Relaxed structures from a DFT study of an O vacancy near the interface of amorphous HfO2 on amorphous InGa3Zn2O8

They can include metastable forms and reference structures, such as a clean host or a free molecule. Learned potentials proposed many of the starting structures, and made any amorphous part.

A reaction's end (Ga30HHf40In10O159Zn20, charge +1), relaxed in r2SCAN:
260
Lattice="11 0 0 0 11 0 0 0 25.96" pbc="T T T"
Ga 0.872 4.835 0.216
O 0.641 1.326 0.351
Ga 1.84 9.332 0.538
O 4.308 10.984 0.634
O 4.547 5.728 0.695
O 0.638 7.961 0.751
O 10.279 5.805 0.95
O 3.49 8.454 0.896
Zn 4.787 1.886 0.984
In 9.741 2.437 1.083
O 7.691 9.973 1.311
Zn 7.289 0.858 1.725
O 1.859 5.498 1.682
O 7.201 5.866 1.696
Zn 7.11 7.97 1.789
In 9.785 9.842 1.833
O 1.022 10.341 1.889
Ga 1.409 1.291 2.107
O 3.164 2.023 2.139
O 6.245 2.598 2.124
Zn 5.773 4.555 2.128
Ga 4.526 9.766 2.08
O 0.597 3.043 2.348
Ga 0.528 6.767 2.269
O 9.091 7.799 2.273
O 9.334 0.871 2.464
O 8.886 3.708 2.527
Ga 8.914 5.582 2.517
In 3.486 6.765 2.463
Zn 2.664 3.832 2.691
O 5.26 8.07 2.834
O 5.778 0.041 2.986
O 1.714 7.859 3.153
O 4.274 4.899 3.353
O 3.335 10.164 3.427
Zn 7.603 2.805 3.64
O 10.601 5.789 3.553
Zn 4.072 0.998 3.663
Ga 1.497 9.669 3.703
Ga 0.199 4.063 3.881
O 1.176 0.755 4.007
O 10.335 9.643 3.976
O 8.171 6.067 4.245
In 10.097 0.797 4.509
O 1.934 4.276 4.541
In 9.106 7.938 4.465
Ga 6.761 10.641 4.475
Ga 5.499 7.874 4.689
O 7.145 8.875 4.652
O 3.493 6.898 4.847
O 8.027 0.984 4.929
O 10.246 2.961 5.007
O 6.612 3.563 5.051
Ga 3.513 5.043 5.147
O 3.719 1.945 5.226
Ga 7.233 5.186 5.516
O 1.662 9.384 5.581
O 5.899 6.42 5.7
O 5.92 0.197 6.018
In 1.943 1.188 5.963
Zn 5.113 2.848 6.122
Ga 2.803 8.068 6.068
O 4.616 8.696 6.33
O 9.767 7.901 6.442
O 10.837 0.327 6.555
Zn 0.03 9.333 6.66
Ga 7.491 1.083 6.781
Ga 10.498 3.365 6.784
O 4.113 4.47 6.816
O 1.152 2.672 7.225
O 10.528 5.139 7.215
Ga 4.777 10.361 7.156
O 7.919 5.208 7.257
O 3.08 0.056 7.426
Zn 5.711 7.242 7.394
O 6.336 2.309 7.568
O 9.147 2.304 7.592
Ga 9.133 6.609 7.592
O 2.077 7.488 7.667
O 8.342 10.748 7.835
Zn 1.01 5.902 7.991
Ga 9.964 0.619 8.239
O 7.418 7.641 8.284
In 7.721 3.598 8.629
Ga 4.275 4.629 8.705
O 0.394 9.841 8.697
O 5.789 10.403 8.699
Zn 1.909 2.474 8.903
O 4.596 6.617 8.855
Ga 7.478 9.411 8.91
Ga 2.218 10.312 8.878
Zn 5.484 1.496 9.196
O 3.834 2.846 9.25
O 10.234 6.884 9.182
O 2.404 5.437 9.391
Ga 2.909 7.386 9.398
O 3.514 9.171 9.53
O 6.042 4.559 9.65
O 2.041 0.728 10.037
Ga 10.748 8.619 9.996
O 9.907 1.013 10.127
O 7.205 2.008 10.055
In 6.33 6.602 10.194
O 8.957 9.264 10.191
O 0.981 3.13 10.491
O 8.897 4.126 10.461
Ga 9.586 5.841 10.608
O 1.437 7.821 10.609
O 6.422 8.801 10.587
Ga 4.862 9.888 10.674
O 4.969 0.713 10.936
Ga 8.232 0.858 11.027
Ga 1.717 4.741 10.968
Zn 0.551 0.284 11.122
In 3.385 1.969 11.278
O 8.17 6.757 11.255
Zn 7.057 3.455 11.463
O 0.09 5.475 11.639
In 10.236 2.88 11.652
Ga 7.963 8.643 11.736
O 3.204 4.023 11.849
O 4.976 6.662 11.813
O 0.077 9.519 11.87
O 7.9 10.566 12.323
O 4.329 9.361 12.371
O 8.201 2.104 12.529
Ga 4.501 5.094 12.521
Ga 1.278 8.134 12.494
O 10.816 1.11 12.75
O 6.035 4.119 12.898
O 2.671 0.969 12.964
O 2.192 6.479 12.983
Zn 5.541 8.065 13.115
Zn 9.89 10.383 13.18
O 0.684 3.521 13.314
O 7.453 8.089 13.435
O 10.674 7.467 13.489
Hf 0.462 5.455 13.721
Zn 3.408 10.28 13.685
Hf 7.289 0.823 14.11
Hf 1.271 1.746 14.14
O 2.029 8.721 14.206
O 4.22 5.276 14.425
H 10.662 7.846 14.384
Zn 8.148 6.69 14.526
O 9.657 5.306 14.605
O 5.568 2.027 14.663
Hf 3.154 6.999 14.798
O 8.817 10.657 14.784
Hf 5.689 4.033 14.985
O 4.89 7.992 14.976
O 0.537 0.013 15.161
O 8.272 2.124 15.347
O 6.024 10.631 15.279
O 1.546 5.715 15.409
O 2.731 2.396 15.486
O 7.29 5.069 15.521
O 10.924 2.418 15.646
O 3.237 10.589 15.601
Hf 9.206 3.859 15.919
Hf 9.821 0.788 16.119
Hf 4.519 1.034 16.127
Hf 1.473 9.551 16.214
O 7.827 7.668 16.255
Hf 6.143 8.874 16.44
O 10.872 7.934 16.566
O 2.623 7.694 16.685
O 5.373 3.915 16.964
O 10.968 4.312 17.048
Hf 1.761 3.063 17.147
Hf 0.904 6.307 17.282
O 10.277 10.325 17.468
O 5.89 1.211 17.59
O 5.403 7.196 17.551
O 8.463 4.333 17.664
Hf 6.838 5.704 17.749
Hf 9.116 8.445 17.723
O 7.563 9.766 17.79
O 9.425 1.84 17.865
O 3.443 1.94 17.883
O 2.173 10.08 17.94
O 4.991 9.699 17.983
O 2.256 4.834 18.076
O 0.949 1.809 18.458
Hf 3.679 8.119 18.497
O 8.223 6.854 18.72
Hf 5.264 2.882 18.783
Hf 10.079 3.671 18.944
O 10.777 5.778 18.958
O 1.642 7.495 18.998
Hf 10.066 0.42 19.225
Hf 6.405 10.966 19.211
Hf 2.676 0.534 19.334
O 6.045 4.821 19.34
O 10.147 8.442 19.506
O 3.818 6.514 19.749
O 6.911 2.112 19.758
O 4.622 0.945 19.961
Hf 1.789 5.613 20.044
O 3.238 9.457 20.119
O 8.369 10.804 20.09
O 8.843 4.521 20.228
O 0.768 10.832 20.167
O 0.737 3.879 20.311
O 9.861 2.083 20.439
O 4.201 3.467 20.434
Hf 9.465 6.504 20.47
Hf 0.946 8.808 20.568
O 6.151 9.775 20.929
O 2.358 1.649 21.101
Hf 4.768 5.336 21.203
Hf 7.619 3.234 21.291
O 0.429 6.798 21.288
O 8.075 7.71 21.31
Hf 0.534 2.261 21.567
O 2.667 5.574 21.818
Hf 8.113 9.642 21.813
O 6.669 4.904 21.936
Hf 4.377 9.056 21.887
O 10.315 9.481 21.912
Hf 4.21 2.035 22.02
O 5.324 7.193 22.018
O 2.282 8.448 22.163
O 9.154 5.708 22.427
O 6.236 2.132 22.47
O 4.219 10.979 22.503
O 8.713 2.823 22.931
O 4.287 3.987 22.907
Hf 7.26 6.682 22.949
O 0.47 3.485 23.112
Hf 1.638 6.773 23.14
O 0.453 0.927 23.221
O 7.249 8.702 23.489
O 8.711 10.756 23.479
Hf 10.692 10.142 23.764
Hf 9.643 4.412 23.899
O 3.17 1.725 23.993
O 0.292 8.186 23.954
O 4.307 8.932 24.007
Hf 7.109 2.185 24.402
O 5.827 5.962 24.436
O 3.127 6.382 24.415
O 0.317 5.784 24.522
O 6.078 0.299 24.64
Hf 3.924 10.867 24.553
Hf 1.274 2.202 24.663
O 8.52 6.485 24.698
Hf 4.162 4.489 24.814
O 1.924 10.264 24.923
O 8.031 3.902 25.073
Hf 7.516 9.979 25.161
O 5.429 2.984 25.378
Hf 10.188 7.353 25.431
Hf 4.675 7.46 25.366
O 10.678 3.49 25.51
O 2.338 3.831 25.46
O 9.627 9.409 25.518
O 8.216 1.241 25.848
Zn 7.197 5.463 25.811
O 6.344 8.373 25.939

A reaction's end (Ga30HHf40In10O159Zn20, charge +1), relaxed in r2SCAN:
260
Lattice="11 0 0 0 11 0 0 0 25.96" pbc="T T T"
O 6.321 8.384 0.012
Ga 0.891 4.837 0.206
O 0.633 1.31 0.354
Ga 1.835 9.332 0.557
O 4.303 10.979 0.646
O 4.538 5.731 0.724
O 0.617 7.978 0.783
O 10.291 5.812 0.946
O 3.481 8.453 0.908
Zn 4.776 1.879 0.992
In 9.731 2.437 1.087
O 7.7 9.954 1.348
Zn 7.285 0.852 1.743
O 1.855 5.494 1.691
O 7.198 5.869 1.71
Zn 7.101 7.965 1.803
In 9.789 9.826 1.845
O 1.027 10.346 1.918
Ga 1.4 1.29 2.113
O 6.229 2.614 2.138
Zn 5.736 4.569 2.096
Ga 4.521 9.774 2.09
O 3.158 2.018 2.162
Ga 0.524 6.763 2.277
O 9.076 7.777 2.322
O 0.586 3.029 2.363
O 9.334 0.871 2.473
O 8.885 3.717 2.539
Ga 8.908 5.598 2.54
In 3.478 6.768 2.464
Zn 2.654 3.83 2.696
O 5.247 8.08 2.848
O 5.773 0.06 2.998
O 1.709 7.862 3.162
O 4.257 4.9 3.365
O 3.341 10.167 3.452
Zn 7.564 2.86 3.638
O 10.601 5.783 3.557
Zn 4.048 1.007 3.7
Ga 1.501 9.676 3.721
Ga 0.183 4.058 3.881
O 1.177 0.769 4.04
O 10.31 9.654 3.985
O 8.184 6.052 4.289
In 10.091 0.809 4.508
In 9.069 7.955 4.483
Ga 6.745 10.662 4.492
O 1.916 4.258 4.551
Ga 5.462 7.894 4.7
O 7.114 8.894 4.674
O 3.486 6.907 4.843
O 8.026 0.984 4.946
O 10.219 2.979 5.018
O 6.597 3.567 5.088
Ga 3.48 5.056 5.147
O 3.698 1.968 5.262
Ga 7.214 5.193 5.553
O 1.635 9.37 5.58
O 5.906 6.453 5.707
O 5.893 0.237 6.015
In 1.906 1.263 6.008
Ga 2.755 8.044 6.073
Zn 5.07 2.902 6.174
O 4.567 8.713 6.314
O 9.744 7.921 6.441
O 10.82 0.355 6.542
Zn 0.023 9.341 6.667
Ga 7.499 1.111 6.788
Ga 10.415 3.408 6.792
O 4.098 4.55 6.812
Ga 4.718 10.387 7.12
O 1.046 2.69 7.276
O 7.922 5.192 7.282
O 10.505 5.16 7.279
O 3.027 0.072 7.415
Zn 5.663 7.263 7.392
O 6.335 2.331 7.569
O 9.098 2.31 7.598
Ga 9.112 6.629 7.593
O 2.001 7.456 7.635
O 8.344 10.763 7.829
Zn 0.9 5.913 8.243
O 7.414 7.65 8.223
Ga 9.983 0.611 8.254
O 5.789 10.367 8.613
In 7.688 3.61 8.703
Ga 4.17 4.704 8.744
O 0.34 9.916 8.653
O 4.538 6.688 8.846
Ga 7.475 9.409 8.871
Ga 2.16 10.433 8.926
Zn 1.667 2.727 9.012
O 3.707 2.907 9.046
Zn 5.514 1.52 9.128
O 10.168 6.959 9.184
Ga 2.837 7.438 9.349
O 2.337 5.528 9.541
O 3.447 9.228 9.479
O 5.975 4.62 9.567
O 1.882 0.854 10.018
Ga 10.706 8.784 10.04
O 9.938 1.038 10.101
O 7.189 2.028 10.109
In 6.32 6.634 10.144
O 8.918 9.359 10.2
O 8.81 4.184 10.493
O 1.36 7.932 10.496
O 6.419 8.807 10.476
Ga 4.887 9.911 10.537
Ga 9.498 5.911 10.605
O 4.808 0.729 10.685
O 1.031 3.295 10.71
Ga 8.315 0.862 11
In 3.368 2.133 11.037
O 8.111 6.865 11.227
Zn 0.497 0.526 11.34
Ga 1.8 4.916 11.396
Zn 7.172 3.401 11.618
O 3.508 4.151 11.565
O 10.929 5.508 11.642
O 5.119 6.681 11.842
Ga 7.886 8.762 11.753
O 0.132 9.692 11.831
In 10.275 3.136 11.986
O 7.598 10.649 12.205
O 4.477 9.446 12.272
Ga 1.302 8.193 12.369
O 8.381 2.045 12.5
Ga 4.737 5.07 12.49
O 2.122 6.469 12.723
O 2.983 1.312 12.861
O 0.172 1.478 12.982
O 6.015 3.88 13.016
Zn 5.568 8.108 13.115
O 1.286 4.03 13.286
O 10.72 7.712 13.363
Zn 3.466 10.52 13.355
O 7.484 8.185 13.476
Hf 0.008 5.731 13.716
Zn 10.301 9.581 13.735
O 9.69 4.192 13.768
O 2.296 8.786 13.94
Hf 7.487 0.784 14.026
Hf 1.748 2.289 14.044
O 4.172 5.309 14.285
Zn 8.416 6.842 14.573
Hf 3.013 6.919 14.587
O 8.948 10.632 14.642
O 5.787 1.879 14.848
O 4.79 7.891 14.891
Hf 5.285 3.82 15.104
O 3.129 0.181 15.21
O 6.222 10.463 15.238
O 8.598 2.069 15.283
O 1.299 5.953 15.259
O 0.358 10.267 15.293
O 3.18 3.042 15.477
O 7.057 4.863 15.507
Hf 8.904 4.049 15.662
O 0.736 1.908 15.791
H 10.058 7.365 15.916
Hf 10.05 0.712 16.021
Hf 2.066 9.698 16.015
Hf 4.859 0.645 16.227
Hf 6.01 8.683 16.296
O 7.709 7.581 16.386
O 2.524 7.671 16.576
O 10.924 4.229 16.819
O 10.416 7.678 16.787
Hf 1.921 2.967 17.141
O 5.353 3.941 17.121
O 4.413 9.717 17.136
Hf 0.836 6.202 17.22
O 9.722 10.335 17.531
O 8.438 4.351 17.623
O 5.301 7.159 17.595
O 6.039 1.133 17.746
O 3.523 1.795 17.835
O 9.656 1.859 17.762
Hf 6.766 5.605 17.75
Hf 8.784 8.464 17.949
O 1.95 10.219 17.879
O 2.182 4.817 18.032
O 7.032 9.541 18.079
Hf 3.593 8.015 18.427
O 1.069 1.819 18.628
Hf 10.072 3.658 18.787
Hf 5.279 2.83 18.85
O 10.748 5.705 18.922
O 8.063 6.77 18.872
O 1.594 7.477 18.961
Hf 10.163 0.465 19.165
Hf 2.68 0.507 19.326
Hf 6.548 0.048 19.443
O 6.034 4.769 19.425
O 10.054 8.341 19.566
O 3.76 6.426 19.712
O 6.979 2.127 19.843
O 3.534 9.434 19.924
O 4.672 0.952 20.018
Hf 1.754 5.59 20.03
O 8.482 10.771 20.135
O 8.848 4.442 20.171
O 0.788 10.736 20.179
O 0.731 3.881 20.327
O 9.86 2.069 20.414
O 4.149 3.433 20.438
Hf 9.417 6.393 20.46
Hf 0.796 8.738 20.56
O 2.362 1.583 21.132
O 6.237 9.814 21.078
Hf 4.753 5.305 21.181
Hf 7.675 3.267 21.344
O 0.389 6.733 21.306
O 8.133 7.674 21.399
Hf 0.542 2.268 21.523
O 2.659 5.554 21.811
Hf 4.401 9.034 21.84
Hf 8.182 9.609 21.892
Hf 4.206 2.006 22.029
O 6.642 4.889 21.979
O 5.33 7.179 21.994
O 2.308 8.42 22.016
O 10.34 9.435 21.979
O 9.1 5.575 22.415
O 6.233 2.123 22.502
O 4.196 10.943 22.503
O 4.272 3.969 22.91
O 8.717 2.769 22.993
Hf 7.257 6.649 22.962
O 0.461 3.452 23.122
Hf 1.673 6.774 23.109
O 0.468 0.914 23.224
O 8.749 10.743 23.536
O 7.284 8.675 23.551
Hf 10.743 10.146 23.812
Hf 9.657 4.372 23.921
O 3.185 1.7 24.019
O 0.374 8.191 23.982
O 4.289 8.896 23.992
Hf 7.101 2.168 24.418
O 3.133 6.363 24.418
O 0.34 5.772 24.501
O 5.829 5.955 24.469
Hf 3.936 10.837 24.546
O 6.079 0.273 24.654
Hf 1.28 2.185 24.657
O 8.551 6.459 24.693
Hf 4.165 4.477 24.804
O 1.919 10.26 24.941
O 8.044 3.874 25.117
Hf 7.53 9.967 25.189
O 5.427 2.98 25.399
Hf 10.222 7.333 25.412
Hf 4.671 7.453 25.372
O 10.699 3.485 25.537
O 2.349 3.818 25.469
O 9.649 9.387 25.552
Zn 7.226 5.455 25.823
O 8.2 1.22 25.886

A reaction's end (Ga30HHf40In10O159Zn20, charge +1), relaxed in r2SCAN:
260
Lattice="11 0 0 0 11 0 0 0 25.96" pbc="T T T"
Ga 0.861 4.828 0.227
O 0.629 1.325 0.358
Ga 1.828 9.338 0.548
O 4.295 10.988 0.63
O 4.538 5.725 0.7
O 0.594 7.997 0.776
O 10.275 5.806 0.947
O 3.475 8.458 0.898
Zn 4.785 1.886 0.992
In 9.731 2.443 1.084
O 7.694 9.98 1.297
Zn 7.289 0.865 1.712
O 1.851 5.511 1.68
O 7.185 5.868 1.695
Zn 7.099 7.977 1.778
In 9.787 9.837 1.822
O 1.029 10.355 1.899
Ga 1.405 1.299 2.112
O 3.16 2.029 2.141
O 6.248 2.608 2.116
Zn 5.763 4.559 2.141
Ga 4.515 9.775 2.081
O 0.594 3.058 2.334
Ga 0.524 6.777 2.272
O 9.068 7.799 2.271
O 9.331 0.872 2.449
O 8.885 3.722 2.527
Ga 8.9 5.6 2.518
In 3.478 6.771 2.477
Zn 2.659 3.836 2.696
O 5.25 8.08 2.832
O 5.769 0.053 2.963
O 1.714 7.871 3.147
O 4.26 4.907 3.36
O 3.335 10.172 3.44
Zn 7.599 2.816 3.638
O 10.591 5.805 3.551
Zn 4.062 1.006 3.676
Ga 1.496 9.677 3.71
Ga 0.182 4.075 3.867
O 1.17 0.77 4.011
O 10.325 9.652 3.963
O 8.16 6.081 4.245
In 10.088 0.803 4.496
O 1.914 4.275 4.539
In 9.09 7.955 4.461
Ga 6.756 10.662 4.45
Ga 5.487 7.9 4.689
O 7.133 8.898 4.65
O 8.014 1.015 4.896
O 3.462 6.901 4.854
O 10.235 2.971 4.993
O 6.596 3.578 5.043
O 3.696 1.985 5.218
Ga 3.483 5.054 5.153
Ga 7.21 5.204 5.508
O 1.638 9.371 5.58
O 5.878 6.439 5.691
O 5.892 0.245 5.969
In 1.917 1.245 5.965
Zn 5.087 2.887 6.119
Ga 2.779 8.065 6.083
O 4.595 8.714 6.315
O 9.744 7.928 6.437
O 10.827 0.349 6.543
Ga 7.462 1.138 6.743
Zn 0.016 9.349 6.661
Ga 10.461 3.405 6.765
O 4.09 4.502 6.825
Ga 4.755 10.398 7.104
O 1.104 2.703 7.243
O 7.901 5.224 7.245
O 10.512 5.174 7.196
O 3.056 0.067 7.392
Zn 5.666 7.248 7.39
O 6.307 2.341 7.558
O 9.105 2.34 7.557
Ga 9.108 6.631 7.576
O 2.06 7.489 7.69
O 8.313 10.792 7.777
Zn 0.978 5.909 8.039
Ga 9.932 0.663 8.197
O 7.396 7.665 8.237
In 7.688 3.632 8.623
O 5.758 10.439 8.646
Ga 4.25 4.651 8.72
O 0.398 9.827 8.674
Ga 7.445 9.448 8.825
Ga 2.212 10.315 8.848
Zn 1.875 2.512 8.911
O 4.564 6.641 8.87
Zn 5.457 1.527 9.181
O 3.81 2.866 9.22
O 10.219 6.89 9.169
O 2.379 5.451 9.443
Ga 2.868 7.397 9.432
O 3.475 9.177 9.568
O 6.021 4.597 9.659
O 2.015 0.724 9.999
Ga 10.73 8.623 9.962
O 9.924 1.063 10.07
O 7.168 2.071 10.057
O 8.948 9.32 10.093
In 6.317 6.64 10.178
O 8.894 4.152 10.426
O 6.406 8.838 10.5
O 1.121 3.093 10.616
Ga 9.573 5.866 10.609
O 1.368 7.797 10.65
Ga 4.851 9.917 10.659
O 4.924 0.74 10.894
Ga 8.273 0.984 10.994
Zn 0.52 0.29 11.073
Ga 1.789 4.767 11.072
O 8.165 6.82 11.217
In 3.329 1.983 11.251
Zn 7.125 3.518 11.483
O 0.034 5.332 11.643
Ga 7.951 8.745 11.607
In 10.293 2.98 11.705
O 3.332 4.033 11.839
O 5.024 6.675 11.857
O -0.001 9.509 11.86
O 7.884 10.68 12.241
O 4.456 9.405 12.387
O 8.3 2.187 12.516
Ga 4.622 5.077 12.541
Ga 1.096 8.082 12.549
O 10.856 1.14 12.724
O 2.126 6.401 12.945
O 2.7 0.948 12.957
O 6.164 4.156 12.977
Zn 5.604 8.064 13.143
Zn 9.881 10.462 13.11
O 7.495 8.316 13.326
O 0.82 3.532 13.366
O 10.568 7.338 13.576
Zn 3.397 10.24 13.634
Hf 0.439 5.474 13.743
Hf 7.27 0.751 14.081
Hf 1.309 1.734 14.127
O 2.043 8.662 14.148
H 8.681 5.239 14.174
O 9.534 4.821 14.366
O 4.252 5.252 14.438
Zn 8.94 7.861 14.448
O 5.588 2.011 14.679
O 8.829 10.555 14.727
Hf 3.161 6.957 14.761
Hf 5.724 4.007 15.034
O 4.894 7.961 14.974
O 0.546 10.935 15.124
O 6.049 10.599 15.27
O 8.279 1.972 15.359
O 1.532 5.713 15.418
O 2.766 2.349 15.496
O 3.253 10.532 15.565
O 10.983 2.342 15.68
O 7.37 4.881 15.69
Hf 9.854 0.692 16.071
Hf 4.498 0.998 16.118
Hf 9.127 3.667 16.09
O 7.983 7.842 16.112
Hf 1.509 9.49 16.171
Hf 6.163 8.832 16.425
O 10.89 7.918 16.646
O 2.664 7.652 16.672
O 5.33 3.9 17.023
O 10.919 4.32 17.019
Hf 1.73 3.023 17.125
Hf 0.914 6.29 17.301
O 5.494 7.14 17.535
O 10.209 10.309 17.484
O 5.858 1.173 17.587
O 9.452 1.866 17.781
O 8.446 4.226 17.837
Hf 6.832 5.569 17.809
Hf 9.117 8.428 17.773
O 7.519 9.702 17.847
O 3.403 1.888 17.879
O 4.967 9.646 17.948
O 2.121 10.095 17.902
O 2.233 4.773 18.075
O 0.914 1.838 18.502
Hf 3.717 8.056 18.489
O 8.24 6.797 18.669
Hf 5.219 2.817 18.811
Hf 10.138 3.682 19
O 10.81 5.739 18.994
O 1.68 7.46 19.003
Hf 10.07 0.459 19.194
Hf 6.407 10.934 19.212
Hf 2.662 0.497 19.332
O 6.091 4.708 19.428
O 10.167 8.381 19.536
O 3.861 6.441 19.718
O 6.896 2.053 19.753
O 4.601 0.919 19.955
Hf 1.823 5.578 20.057
O 3.237 9.422 20.09
O 0.741 10.805 20.148
O 8.396 10.787 20.071
O 8.904 4.515 20.317
O 9.857 2.084 20.433
O 4.156 3.448 20.449
O 0.776 3.863 20.378
Hf 9.485 6.502 20.504
Hf 0.956 8.785 20.566
O 6.152 9.768 20.922
O 2.343 1.596 21.113
Hf 4.777 5.309 21.246
Hf 7.588 3.232 21.263
O 0.452 6.775 21.3
O 8.057 7.697 21.289
Hf 0.529 2.222 21.583
O 2.697 5.595 21.831
Hf 8.126 9.633 21.801
Hf 4.375 9.047 21.888
O 10.319 9.448 21.922
Hf 4.188 2.02 22.036
O 6.679 4.901 21.978
O 5.314 7.187 22.01
O 2.285 8.45 22.163
O 6.218 2.131 22.458
O 9.171 5.767 22.481
O 4.219 10.967 22.503
O 8.7 2.827 22.898
O 4.28 3.976 22.924
Hf 7.259 6.694 22.969
O 0.468 3.462 23.12
O 0.447 0.913 23.235
Hf 1.637 6.774 23.153
O 7.234 8.715 23.469
O 8.712 10.753 23.462
Hf 10.691 10.126 23.769
Hf 9.651 4.387 23.878
O 3.164 1.713 23.992
O 0.311 8.181 23.971
O 4.298 8.921 24.005
Hf 7.096 2.193 24.39
O 5.812 5.967 24.44
O 3.117 6.377 24.432
O 0.311 5.775 24.522
O 6.071 0.303 24.634
Hf 3.919 10.854 24.556
Hf 1.271 2.193 24.676
O 8.478 6.544 24.736
Hf 4.155 4.491 24.834
O 1.916 10.264 24.927
O 8.027 3.915 25.043
Hf 7.513 9.985 25.15
O 5.426 2.984 25.378
Hf 10.181 7.342 25.431
Hf 4.664 7.459 25.379
O 10.668 3.487 25.508
O 2.332 3.822 25.47
O 9.619 9.409 25.503
O 8.209 1.254 25.829
Zn 7.191 5.459 25.813
O 6.326 8.392 25.933
